Relaxed point defects in CdSnGeO5 (C2/c)

Each is one defect in a periodic cell, named by the atoms that it adds and removes. Nearby atoms may have rearranged, and its site needn't be the most stable one. Unless it was free, the lattice is the bulk crystal's, which may come from another functional.

O in place of one Sn atom (Cd10Ge10O51Sn9, charge -2), loosely relaxed in r2SCAN:
80
Lattice="6.3721 4.4684 -6.7247 7.2353 4.4684 6.6844 10.2055 -4.4684 -0.0302" pbc="T T T"
O 13.534 1.797 -5.731
Cd 15.915 1.554 -5.04
O 9.025 3.565 -5.001
Ge 12.331 2.83 -4.917
Cd 8.693 1.427 -4.69
O 18.201 1.873 -4.231
O 13.053 4.18 -4.062
O 6.384 4.014 -3.937
O 11.359 1.915 -3.748
Sn 11.709 -0.073 -3.392
Sn 8.312 4.471 -3.341
O 6.813 0.766 -3.072
O 12.071 -1.982 -2.704
O 15.494 2.538 -2.704
O 10.241 4.838 -2.744
O 13.622 0.313 -2.617
O 8.657 2.621 -2.409
Cd 17.919 3.058 -2.056
O 14.354 5.123 -1.825
Ge 10.943 -2.886 -1.697
O 10.644 0.418 -1.686
O 17.758 0.896 -1.737
Ge 14.369 1.642 -1.704
Ge 7.291 1.735 -1.67
Ge 10.964 6.052 -1.69
O 4.209 0.779 -1.628
Cd 10.777 2.842 -1.457
Cd 14.102 -1.523 -1.38
O 9.647 -1.722 -1.174
Cd 7.291 -1.38 -1.102
O 13.079 2.638 -0.994
O 6.156 2.938 -1.013
O 20.003 2.616 -0.868
O 10.609 -0.586 -0.717
O 18.468 4.94 -0.639
O 11.657 5.006 -0.453
O 7.576 0.667 -0.321
O 1.511 0.788 -0.311
O 15.162 0.971 -0.296
Sn 13.599 4.464 -0.093
Sn 20.42 4.486 -0.068
Sn 3.374 -0.1 0.014
Sn 17.015 0.144 -0.023
O 12.872 -0.589 0.337
O 5.163 -1.026 0.363
O 15.529 3.975 0.421
O 8.734 3.985 0.464
O 22.384 4.067 0.456
O 10.768 2.019 0.637
O 14.028 6.357 0.693
O 17.549 1.867 0.938
O 4.052 1.567 1.053
Cd 12.892 1.444 1.293
Cd 6.316 1.556 1.431
O 9.386 -0.832 1.523
Ge 9.583 2.862 1.566
Ge 16.232 2.853 1.583
O 12.954 3.652 1.635
O 19.727 3.711 1.622
Cd 9.527 5.965 1.612
Ge 12.871 7.354 1.6
Ge 13.123 -1.68 1.674
O 6.031 3.729 1.661
O 11.685 6.322 2.402
O 15.09 1.841 2.469
O 8.407 1.928 2.521
O 16.996 4.065 2.645
O 10.199 4.03 2.777
O 13.591 -0.613 3.019
Sn 8.751 -0.044 3.165
Sn 12.144 4.49 3.284
Sn 15.507 0.038 3.356
O 10.706 0.532 3.77
O 17.49 0.34 3.95
O 5.738 2.616 4.184
O 12.596 2.707 4.238
Cd 8.015 2.824 4.725
Ge 11.374 1.652 4.978
O 14.845 0.915 5.058
O 10.077 2.666 5.662

O in place of one Sn atom (Cd10Ge10O51Sn9, charge -4), loosely relaxed in r2SCAN:
80
Lattice="6.3721 4.4684 -6.7247 7.2353 4.4684 6.6844 10.2055 -4.4684 -0.0302" pbc="T T T"
O 13.663 1.823 -5.817
Cd 15.963 1.577 -5.332
Ge 12.424 2.837 -5.055
O 8.995 3.535 -5.022
Cd 8.82 1.428 -4.727
O 18.055 1.704 -4.394
O 13.239 4.169 -4.221
O 11.349 1.928 -4.009
O 6.327 3.897 -3.863
Sn 8.251 4.437 -3.382
Sn 11.709 0.005 -3.226
O 6.781 0.725 -3.139
O 15.445 2.557 -3.003
O 10.185 4.851 -2.759
O 13.805 0.28 -2.727
O 12.008 -2 -2.623
O 8.597 2.59 -2.466
Cd 18.076 3.043 -2.13
Ge 14.447 1.668 -1.854
O 17.739 0.909 -1.77
O 14.395 5.172 -1.766
Ge 10.811 -2.933 -1.685
O 4.245 0.72 -1.667
Ge 7.264 1.674 -1.71
Cd 10.77 2.859 -1.697
Ge 10.93 6.045 -1.679
Cd 14.157 -1.605 -1.553
O 11.22 0.731 -1.52
Cd 7.58 -1.492 -1.433
O 13.184 2.737 -1.186
O 6.204 2.914 -0.965
O 9.642 -2.058 -0.773
O 19.983 2.566 -0.782
O 1.449 0.448 -0.518
O 11.67 4.957 -0.519
O 18.461 4.959 -0.487
O 7.54 0.547 -0.416
O 15.29 1.278 -0.379
Sn 13.597 4.439 -0.064
Sn 3.364 -0.111 -0.001
Sn 16.961 0.228 -0.019
Sn 20.395 4.444 0.017
O 13.391 -0.577 0.232
O 5.204 -0.927 0.322
O 10.34 2.171 0.415
Cd 12.322 1.317 0.514
O 22.352 3.989 0.469
O 15.505 4.075 0.635
O 8.624 4.235 0.634
O 13.979 6.334 0.699
O 17.492 1.962 0.981
O 3.877 1.536 1.058
Cd 6.18 1.539 1.318
O 11.236 -0.442 1.353
O 12.808 3.495 1.537
Ge 12.873 -1.611 1.57
O 9.787 -0.633 1.562
Ge 9.424 2.983 1.593
O 5.943 3.73 1.609
Ge 12.829 7.294 1.64
Ge 16.21 2.886 1.744
O 19.693 3.769 1.746
Cd 9.377 6.034 1.87
O 11.634 6.235 2.397
O 8.318 1.957 2.538
O 15.128 1.889 2.696
O 10.167 3.969 2.873
O 16.96 4.046 2.893
O 13.537 -0.931 3.093
Sn 8.805 0.067 3.233
Sn 12.143 4.375 3.242
Sn 15.407 -0.046 3.322
O 17.419 0.348 3.829
O 10.715 0.48 3.935
O 5.745 2.584 4.218
O 12.639 2.661 4.262
Cd 7.973 2.907 4.903
O 14.671 0.729 5.026
Ge 11.443 1.643 5.071
O 10.118 2.611 5.718

O in place of one Sn atom (Cd10Ge10O51Sn9, charge -1, atomic moments summing to 0.8 μB), loosely relaxed in r2SCAN:
80
Lattice="6.3721 4.4684 -6.7247 7.2353 4.4684 6.6844 10.2055 -4.4684 -0.0302" pbc="T T T"
O 13.614 1.811 -5.692
Cd 15.954 1.502 -5.073
O 9.042 3.547 -4.995
Ge 12.356 2.809 -4.907
Cd 8.694 1.411 -4.679
O 18.167 1.873 -4.295
O 13.109 4.176 -4.095
O 6.397 4.007 -3.926
O 11.375 1.914 -3.726
Sn 11.69 -0.081 -3.36
Sn 8.327 4.473 -3.35
O 6.807 0.77 -3.084
O 15.402 2.538 -2.895
O 10.251 4.861 -2.754
O 12.09 -1.954 -2.632
O 13.597 0.313 -2.617
O 8.665 2.623 -2.404
Cd 18.024 3.055 -2.067
O 17.765 0.92 -1.759
Ge 14.351 1.664 -1.766
O 14.345 5.154 -1.783
Ge 10.959 -2.906 -1.688
Ge 7.286 1.741 -1.681
Ge 10.986 6.059 -1.689
O 10.598 0.383 -1.602
O 4.221 0.756 -1.615
Cd 14.118 -1.53 -1.402
Cd 10.763 2.858 -1.418
Cd 7.263 -1.375 -1.16
O 9.679 -1.75 -1.072
O 13.087 2.665 -1.015
O 6.157 2.956 -1.032
O 20.037 2.613 -0.831
O 18.486 4.928 -0.675
O 10.574 -0.575 -0.63
O 15.196 1.047 -0.37
O 11.65 5.002 -0.445
O 1.505 0.701 -0.328
O 7.54 0.654 -0.338
Sn 13.596 4.471 -0.06
Sn 3.396 -0.135 0.018
Sn 17.006 0.163 -0.042
Sn 20.434 4.501 -0.045
O 12.929 -0.584 0.349
O 5.186 -1.076 0.365
O 8.726 3.962 0.425
O 15.539 4.01 0.468
O 22.395 4.061 0.462
O 10.746 1.977 0.682
O 14.023 6.362 0.704
O 17.555 1.868 0.942
O 4.063 1.531 1.066
Cd 12.911 1.459 1.27
O 9.258 -0.793 1.428
Cd 6.314 1.569 1.403
Cd 9.556 5.989 1.523
Ge 16.241 2.85 1.598
Ge 9.572 2.887 1.573
O 6.007 3.74 1.64
O 12.925 3.653 1.636
O 19.694 3.739 1.628
Ge 12.871 7.348 1.62
Ge 13.153 -1.699 1.671
O 15.069 1.826 2.44
O 11.67 6.341 2.427
O 8.401 1.94 2.534
O 16.978 4.031 2.719
O 10.171 4.076 2.761
O 13.591 -0.681 3.066
Sn 8.725 0.024 3.226
Sn 12.124 4.494 3.284
Sn 15.501 0.04 3.353
O 10.686 0.483 3.754
O 17.48 0.373 3.923
O 5.765 2.633 4.207
O 12.57 2.68 4.186
Cd 7.993 2.876 4.808
Ge 11.368 1.633 4.956
O 14.847 0.926 5.065
O 10.08 2.639 5.65

O in place of one Sn atom (Cd10Ge10O51Sn9, charge -3, atomic moments summing to 0.9 μB), loosely relaxed in r2SCAN:
80
Lattice="6.3721 4.4684 -6.7247 7.2353 4.4684 6.6844 10.2055 -4.4684 -0.0302" pbc="T T T"
O 13.744 1.784 -5.775
Cd 16.032 1.551 -5.386
Ge 12.48 2.818 -5.085
O 9.01 3.577 -5.013
Cd 8.843 1.458 -4.824
O 18.155 1.786 -4.403
O 13.238 4.172 -4.239
O 11.414 1.951 -3.992
O 6.309 4.051 -3.983
Sn 8.241 4.455 -3.381
Sn 11.718 0.017 -3.281
O 6.813 0.622 -3.08
O 15.433 2.626 -2.988
O 13.781 0.321 -2.779
O 11.996 -1.992 -2.695
O 10.162 4.851 -2.715
O 8.567 2.597 -2.497
Cd 18.069 3.071 -2.145
Ge 14.433 1.686 -1.881
O 17.666 0.929 -1.808
Ge 10.873 -2.894 -1.658
Cd 14.204 -1.608 -1.732
Ge 7.291 1.64 -1.696
Cd 10.744 2.838 -1.731
O 14.209 5.242 -1.71
Ge 10.925 6.051 -1.655
O 4.254 0.7 -1.65
O 11.138 0.688 -1.566
Cd 7.608 -1.48 -1.547
O 13.155 2.723 -1.178
O 6.202 2.882 -0.99
O 19.934 2.604 -0.856
O 9.666 -2.036 -0.763
O 18.458 4.96 -0.451
O 1.515 0.545 -0.436
O 7.598 0.529 -0.39
O 15.148 1.078 -0.406
O 11.618 5.022 -0.415
Sn 16.94 0.217 -0.055
Sn 3.43 -0.124 0.01
Sn 13.533 4.414 -0.005
Sn 20.407 4.455 -0.011
O 13.023 -0.924 0.059
O 5.221 -1.068 0.259
Cd 12.308 1.128 0.339
O 22.367 3.876 0.336
O 10.436 2.181 0.427
O 15.483 4.024 0.547
O 8.605 4.178 0.586
O 13.994 6.314 0.781
O 17.475 1.954 0.914
O 4.124 1.422 1.162
Cd 6.348 1.59 1.325
Ge 13.155 -1.771 1.58
O 9.785 -0.556 1.624
Ge 9.471 2.988 1.576
O 12.81 3.471 1.582
O 5.916 3.77 1.597
Ge 12.81 7.31 1.645
Ge 16.232 2.913 1.702
O 19.741 3.742 1.716
O 11.08 -0.221 1.766
Cd 9.387 6.019 1.809
O 8.357 1.964 2.515
O 11.67 6.301 2.529
O 15.226 1.953 2.765
O 10.17 4.039 2.819
O 16.996 4.124 2.772
O 13.56 -0.756 2.971
Sn 15.47 -0.004 3.345
Sn 12.146 4.352 3.262
Sn 8.687 0.139 3.353
O 17.455 0.318 3.933
O 10.573 0.451 4.095
O 5.708 2.581 4.19
O 12.565 2.604 4.239
O 14.669 0.76 5.014
Ge 11.396 1.646 5.139
Cd 7.826 2.963 5.213
O 10.061 2.613 5.779

O in place of one Sn atom (Cd10Ge10O51Sn9, charge +1, atomic moments summing to 0.8 μB), loosely relaxed in r2SCAN:
80
Lattice="6.3721 4.4684 -6.7247 7.2353 4.4684 6.6844 10.2055 -4.4684 -0.0302" pbc="T T T"
O 13.61 1.824 -5.86
Cd 15.956 1.494 -5.393
Ge 12.396 2.807 -5
O 9.033 3.643 -5.017
Cd 8.927 1.47 -4.842
O 18.052 1.897 -4.337
O 11.303 1.835 -3.975
O 6.334 4.097 -3.982
O 13.178 4.067 -4.046
Sn 11.758 -0.099 -3.466
Sn 8.269 4.477 -3.377
Sn 15.066 4.473 -3.347
O 6.853 0.422 -2.849
O 13.61 0.443 -2.81
O 10.22 4.861 -2.79
O 12.083 -1.859 -2.513
O 8.71 2.543 -2.517
O 15.467 2.639 -2.511
Cd 14.33 -1.504 -1.787
O 17.736 0.821 -1.756
Ge 10.892 -2.896 -1.715
Ge 14.283 1.632 -1.678
O 14.248 5.275 -1.718
Ge 10.931 6.083 -1.731
O 4.139 0.766 -1.638
Ge 7.468 1.592 -1.645
Cd 17.66 2.994 -1.604
Cd 7.53 -1.412 -1.387
O 11.045 0.577 -1.422
Cd 10.748 2.99 -1.431
O 19.923 2.638 -0.961
O 6.259 2.744 -1.03
O 13.043 2.674 -0.942
O 9.666 -2.008 -0.818
O 1.411 0.488 -0.479
O 15.015 0.582 -0.469
O 18.443 5.011 -0.476
O 11.585 5.08 -0.415
O 10.999 -0.133 -0.327
O 7.918 0.616 -0.262
Sn 16.969 0.029 -0.085
Sn 20.421 4.479 -0.122
Sn 3.353 -0.056 -0.001
Sn 13.566 4.486 -0.04
O 12.412 -0.443 0.123
O 22.367 3.911 0.335
O 8.761 3.878 0.356
O 5.267 -0.695 0.455
O 15.523 3.986 0.495
O 17.483 1.884 0.738
O 3.873 1.816 0.79
O 10.87 2.089 0.908
O 14.045 6.27 0.889
Cd 6.269 1.426 1.31
Cd 9.617 5.94 1.357
Ge 12.894 -1.634 1.546
Ge 16.292 2.86 1.62
O 6.122 3.623 1.621
O 19.745 3.632 1.561
O 12.756 3.683 1.625
Ge 12.861 7.353 1.631
O 9.662 -0.755 1.733
Ge 9.458 2.927 1.681
Cd 12.885 1.529 1.904
O 15.131 1.831 2.439
O 8.377 1.895 2.586
O 11.72 6.391 2.581
O 13.557 -0.441 2.653
O 17.015 3.993 2.801
O 10.122 4.161 2.754
Sn 15.548 -0.015 3.259
Sn 12.093 4.497 3.363
O 17.494 0.433 3.773
O 10.664 0.412 3.914
O 5.714 2.62 4.137
O 12.486 2.587 4.098
O 14.724 0.829 4.911
Cd 7.953 2.984 4.928
Ge 11.344 1.607 5.038
O 10.106 2.623 5.773

Cd in place of one O atom (Cd11Ge10O49Sn10, charge +2), loosely relaxed in r2SCAN:
80
Lattice="6.3721 4.4684 -6.7247 7.2353 4.4684 6.6844 10.2055 -4.4684 -0.0302" pbc="T T T"
O 13.588 1.884 -5.966
Ge 12.416 2.89 -5.089
O 9.028 3.706 -5.084
Cd 15.706 1.477 -4.92
O 17.95 1.807 -4.157
O 11.246 1.886 -4.225
O 6.294 3.892 -3.855
O 13.139 4.019 -3.937
Sn 11.673 0.007 -3.437
Sn 8.275 4.414 -3.387
O 13.691 0.513 -2.994
O 10.226 4.936 -2.871
O 6.883 0.439 -2.805
O 12.113 -1.895 -2.695
O 15.543 2.603 -2.607
O 8.749 2.621 -2.506
Cd 14.554 -1.475 -2.303
Cd 10.994 2.977 -1.871
O 17.685 0.773 -1.751
Ge 10.957 -2.847 -1.742
O 11.016 0.766 -1.715
O 4.203 0.88 -1.706
Ge 7.566 1.607 -1.681
Ge 14.335 1.623 -1.724
O 14.4 5.286 -1.75
Ge 10.94 6.089 -1.733
Cd 17.66 2.977 -1.608
Cd 7.474 -1.443 -1.409
O 13.102 2.746 -1.107
O 19.948 2.671 -1.008
O 9.775 -1.823 -0.931
O 6.383 2.702 -0.897
O 1.478 0.499 -0.56
O 8.277 0.552 -0.456
O 18.406 4.93 -0.53
O 11.673 5.062 -0.513
Sn 10.237 -0.008 -0.05
Sn 13.596 4.452 -0.088
Sn 20.403 4.463 -0.096
Sn 3.429 0.069 -0.032
Sn 7.146 4.404 0.013
Cd 14.407 0.08 0.305
O 15.571 3.918 0.338
O 5.381 -0.458 0.439
O 22.39 4.027 0.395
O 12.196 -0.595 0.458
O 9.002 4.027 0.548
O 14.099 6.306 0.729
O 17.492 1.842 0.759
O 10.734 1.794 0.862
O 3.845 1.859 0.946
O 5.956 3.76 1.518
Cd 16.324 5.967 1.465
Ge 12.911 7.32 1.523
O 9.515 -0.803 1.641
Ge 16.255 2.852 1.57
O 12.896 3.662 1.638
O 19.714 3.684 1.595
Ge 12.758 -1.707 1.73
Ge 9.583 2.816 1.716
Cd 6.017 1.502 1.79
Cd 9.488 5.971 1.813
Cd 12.591 1.521 2.159
O 15.057 1.723 2.238
O 11.739 6.303 2.411
O 8.278 1.888 2.454
O 13.575 -0.473 2.732
O 16.95 4.013 2.702
O 10.231 3.919 2.932
Sn 8.73 0.013 3.295
Sn 15.541 0.023 3.341
Sn 12.191 4.471 3.33
O 17.49 0.46 3.78
O 10.717 0.573 3.76
O 5.735 2.589 4.041
O 12.577 2.617 4.223
O 14.735 0.843 4.951
Ge 11.354 1.617 5.046
Cd 8.025 2.986 4.988
O 10.213 2.636 5.904

Cd in place of one O atom (Cd11Ge10O49Sn10, charge +4), loosely relaxed in r2SCAN:
80
Lattice="6.3721 4.4684 -6.7247 7.2353 4.4684 6.6844 10.2055 -4.4684 -0.0302" pbc="T T T"
O 13.603 1.817 -5.955
Cd 15.807 1.389 -5.536
Ge 12.401 2.807 -5.112
O 9.06 3.711 -5.032
O 11.229 1.829 -4.235
O 6.401 4.179 -4.117
O 13.146 3.869 -3.899
Sn 11.641 -0.027 -3.431
Sn 15.044 4.379 -3.371
Sn 8.312 4.257 -3.292
O 13.621 0.455 -2.926
O 10.211 4.915 -2.86
O 12.099 -1.904 -2.652
O 6.823 0.318 -2.655
O 8.745 2.487 -2.473
O 15.483 2.572 -2.401
Cd 14.446 -1.534 -2.212
O 17.683 0.859 -1.839
Ge 10.995 -2.893 -1.715
O 4.058 0.803 -1.721
O 11.007 0.774 -1.718
Ge 14.215 1.559 -1.698
Cd 10.98 2.967 -1.72
O 14.293 5.236 -1.745
Ge 10.875 6.075 -1.685
Ge 7.56 1.505 -1.588
Cd 7.446 -1.513 -1.51
Cd 17.423 3.027 -1.103
O 6.337 2.667 -1.025
O 19.841 2.656 -1.022
O 9.813 -1.877 -0.839
O 13.106 2.567 -0.781
O 14.876 0.304 -0.486
O 11.609 4.971 -0.513
O 1.414 0.508 -0.425
O 8.307 0.47 -0.359
O 18.389 5.04 -0.422
Sn 10.297 -0.005 -0.056
Sn 6.838 4.409 -0.097
Sn 20.348 4.406 -0.06
Sn 13.596 4.472 -0.06
Sn 3.409 0.06 0.006
O 22.333 3.831 0.276
O 5.362 -0.527 0.441
O 15.588 3.881 0.376
O 12.338 -0.431 0.532
O 8.7 3.909 0.487
O 14.144 6.327 0.734
O 17.354 1.762 0.818
Ge 14.097 -0.876 0.887
O 3.911 1.831 0.931
O 10.662 1.79 0.888
Cd 16.379 5.949 1.429
O 5.752 3.681 1.522
Ge 12.953 7.338 1.542
O 19.649 3.592 1.605
Cd 12.798 1.675 1.75
Ge 9.435 2.802 1.666
Ge 16.191 2.842 1.688
O 12.971 3.801 1.682
O 9.744 -0.939 1.753
Cd 9.441 5.897 1.75
Cd 5.946 1.386 2.001
O 8.266 1.77 2.5
O 15.052 1.811 2.517
O 11.842 6.369 2.523
O 13.717 -0.475 2.642
Cd 11.702 -1.138 2.701
O 10.177 3.999 2.744
O 16.927 4.013 2.765
Sn 15.564 0.025 3.427
Sn 12.13 4.452 3.352
O 17.515 0.397 3.832
O 10.63 0.369 3.968
O 12.468 2.507 4.028
O 5.701 2.56 4.109
O 14.704 0.796 5.021
Ge 11.341 1.618 5.042
Cd 7.957 2.945 5.107
O 10.17 2.641 5.864

Cd in place of one O atom (Cd11Ge10O49Sn10, charge -2), relaxed in r2SCAN:
80
Lattice="6.3721 4.4684 -6.7247 7.2353 4.4684 6.6844 10.2055 -4.4684 -0.0302" pbc="T T T"
O 13.525 1.858 -5.626
O 9.039 3.729 -5.072
Cd 15.779 1.644 -5.017
Ge 12.094 2.59 -4.781
O 10.858 1.392 -4.394
O 17.979 1.906 -4.372
O 6.422 3.97 -3.829
O 6.912 0.94 -3.376
Sn 8.337 4.583 -3.416
Sn 11.619 -0.168 -3.288
O 12.565 3.225 -3.226
O 10.238 5.354 -3.102
O 13.579 0.391 -2.889
O 15.579 2.469 -2.678
O 8.922 2.801 -2.508
O 12.198 -1.938 -2.405
Ge 7.616 1.744 -1.968
Ge 14.336 1.556 -1.804
O 14.386 5.119 -1.764
Ge 10.948 -2.956 -1.674
O 17.904 0.832 -1.709
Cd 17.743 2.996 -1.678
Ge 10.943 6.122 -1.677
Cd 14.358 -1.531 -1.624
O 4.459 0.746 -1.612
O 11.011 0.678 -1.603
Cd 11.048 2.86 -1.577
O 8.285 0.319 -1.136
O 6.503 2.617 -0.925
O 15.127 0.385 -0.712
O 13.364 2.495 -0.658
O 20.074 2.621 -0.717
O 18.532 4.933 -0.674
O 9.847 -2.069 -0.628
O 1.532 0.296 -0.639
O 11.617 4.862 -0.641
Sn 3.459 -0.072 -0.063
Sn 13.612 4.467 -0.095
Sn 6.819 4.447 -0.047
Sn 20.421 4.554 0.027
Sn 10.318 -0.056 0.143
O 5.209 -0.947 0.511
O 12.393 -0.337 0.567
O 17.369 1.908 0.637
O 8.744 4.074 0.562
O 15.585 4.099 0.615
O 22.365 4.169 0.565
O 13.919 6.446 0.556
Cd 7.292 0.173 0.747
O 3.788 1.841 0.728
O 10.692 2.075 0.77
Cd 9.507 6.015 1.51
Cd 12.866 1.592 1.586
Ge 16.26 2.823 1.639
O 5.958 3.742 1.639
O 19.56 3.67 1.633
O 12.876 3.786 1.594
Cd 16.014 6.044 1.588
Ge 12.892 7.418 1.642
Ge 12.935 -1.592 1.679
Ge 9.548 3.013 1.734
Cd 5.712 1.585 2.166
O 14.992 1.808 2.393
O 11.67 6.447 2.457
O 8.53 2.143 2.844
O 10.25 4.239 2.801
O 13.624 -0.686 3.025
O 16.939 3.496 3.121
Sn 8.698 -0.022 3.201
Sn 15.532 0.013 3.35
Sn 12.195 4.601 3.253
O 17.473 0.53 3.728
O 10.742 0.398 3.778
O 12.609 2.646 3.992
O 5.831 2.673 4.312
Cd 15.006 2.934 4.548
Ge 11.464 1.597 4.88
Cd 8.075 2.891 4.949
O 14.813 0.835 5.035
O 10.256 2.561 5.736

Cd in place of one O atom (Cd11Ge10O49Sn10, charge +3, atomic moments summing to 0.7 μB), loosely relaxed in r2SCAN:
80
Lattice="6.3721 4.4684 -6.7247 7.2353 4.4684 6.6844 10.2055 -4.4684 -0.0302" pbc="T T T"
O 13.619 1.812 -5.941
Cd 15.832 1.388 -5.497
Ge 12.421 2.818 -5.108
O 9.068 3.722 -5.048
O 11.247 1.843 -4.227
O 6.342 4.129 -4.085
O 13.167 3.89 -3.907
Sn 11.646 -0.021 -3.422
Sn 8.295 4.428 -3.353
Sn 15.088 4.381 -3.38
O 13.623 0.45 -2.917
O 10.257 4.907 -2.843
O 12.094 -1.906 -2.655
O 6.834 0.363 -2.696
O 8.698 2.599 -2.528
O 15.478 2.567 -2.404
Cd 14.478 -1.526 -2.226
O 17.641 0.836 -1.769
Cd 10.955 2.973 -1.763
Ge 10.985 -2.894 -1.72
O 4.075 0.814 -1.723
O 10.993 0.784 -1.72
Ge 14.213 1.562 -1.693
O 14.325 5.22 -1.741
Ge 10.899 6.074 -1.667
Ge 7.574 1.56 -1.633
Cd 7.457 -1.484 -1.517
Cd 17.449 3.001 -1.14
O 6.324 2.643 -0.976
O 19.865 2.627 -0.966
O 9.801 -1.881 -0.848
O 13.086 2.572 -0.809
O 14.858 0.305 -0.472
O 11.634 4.983 -0.49
O 1.421 0.494 -0.449
O 8.326 0.503 -0.422
O 18.384 5.016 -0.424
Sn 6.828 4.397 -0.061
Sn 13.604 4.444 -0.056
Sn 20.351 4.41 -0.055
Sn 10.303 -0.008 -0.049
Sn 3.419 0.059 -0.003
O 22.338 3.829 0.26
O 5.378 -0.527 0.434
O 15.595 3.881 0.376
O 12.295 -0.521 0.499
O 8.704 3.915 0.51
O 14.135 6.306 0.739
O 17.361 1.767 0.847
Ge 14.059 -0.868 0.88
O 3.916 1.834 0.943
O 10.67 1.797 0.885
O 5.733 3.684 1.54
Cd 16.362 5.977 1.469
Ge 12.933 7.318 1.531
O 19.658 3.606 1.617
O 9.712 -0.91 1.726
Ge 9.446 2.802 1.674
Ge 16.205 2.859 1.696
O 12.96 3.751 1.682
Cd 9.446 5.902 1.73
Cd 12.737 1.619 1.874
Cd 5.952 1.396 1.999
O 8.272 1.783 2.515
O 11.803 6.347 2.495
Cd 11.724 -1.497 2.648
O 13.667 -0.385 2.608
O 15.071 1.86 2.565
O 10.183 3.994 2.76
O 16.932 4.049 2.76
Sn 12.137 4.454 3.345
Sn 15.535 0.044 3.422
O 17.495 0.399 3.831
O 10.7 0.351 3.902
O 12.483 2.536 4.083
O 5.696 2.582 4.114
O 14.679 0.807 5.022
Ge 11.339 1.588 5.033
Cd 7.956 2.935 5.096
O 10.175 2.63 5.851

Cd in place of one Ge atom (Cd11Ge9O50Sn10, charge -2), loosely relaxed in r2SCAN:
80
Lattice="6.3721 4.4684 -6.7247 7.2353 4.4684 6.6844 10.2055 -4.4684 -0.0302" pbc="T T T"
O 13.598 1.841 -6.013
Cd 15.866 1.507 -5.239
Ge 12.444 2.781 -5.033
O 9.051 3.7 -5.03
Cd 8.938 1.509 -4.847
O 11.189 1.688 -4.465
O 18.139 1.948 -4.138
O 6.338 4.161 -4.032
O 13.176 3.53 -3.635
Sn 11.695 -0.014 -3.438
Sn 15.027 4.402 -3.38
Sn 8.295 4.49 -3.381
O 13.628 0.527 -2.899
O 6.825 0.432 -2.83
O 10.237 4.771 -2.715
O 12.118 -1.883 -2.618
O 8.638 2.562 -2.631
O 15.57 2.65 -2.461
O 10.929 0.804 -1.803
O 17.609 0.806 -1.843
Cd 17.752 2.988 -1.813
Ge 10.982 -2.88 -1.703
Cd 14.299 -1.439 -1.685
Ge 7.53 1.57 -1.675
Ge 14.343 1.631 -1.708
O 14.369 5.278 -1.658
Ge 10.94 6.06 -1.731
O 4.323 0.88 -1.504
Cd 10.828 2.98 -1.326
O 19.934 2.646 -1.038
O 9.736 -1.919 -0.88
O 6.428 2.607 -0.776
O 13.259 2.62 -0.711
O 15.06 0.439 -0.597
O 18.425 4.888 -0.645
O 8.299 0.445 -0.55
O 1.498 0.501 -0.493
O 11.693 5.094 -0.464
Sn 10.27 -0.064 -0.09
Sn 20.37 4.438 -0.107
Sn 6.892 4.522 -0.055
Sn 3.444 -0.005 0.038
Sn 13.62 4.554 0.025
O 12.167 -0.88 0.141
O 8.871 4.249 0.256
O 22.319 3.931 0.356
O 5.423 -0.438 0.628
O 10.944 1.669 0.638
O 15.553 4.113 0.581
O 17.412 1.963 0.68
O 14.056 6.345 0.934
O 3.91 1.786 0.997
Ge 12.875 -1.598 1.574
O 9.496 -0.807 1.638
Cd 6.081 1.564 1.573
Cd 12.929 1.618 1.576
Ge 16.276 2.897 1.63
O 19.689 3.622 1.584
O 6.133 3.793 1.634
Ge 12.833 7.383 1.642
Cd 9.516 2.788 1.684
O 12.743 3.804 1.674
Cd 9.453 5.897 1.71
O 15.087 1.907 2.481
O 13.533 -0.303 2.58
O 7.988 1.653 2.588
O 11.721 6.469 2.662
O 16.971 3.907 2.891
O 10.065 4.226 3.172
Sn 15.497 0.015 3.259
Sn 12.045 4.534 3.406
O 10.61 0.558 3.773
O 17.446 0.458 3.852
O 5.629 2.567 3.98
O 12.545 2.647 4.184
Cd 8.177 2.968 4.622
O 14.722 0.762 4.925
Cd 14.783 2.954 4.949
Ge 11.354 1.611 4.976
O 10.224 2.64 5.859
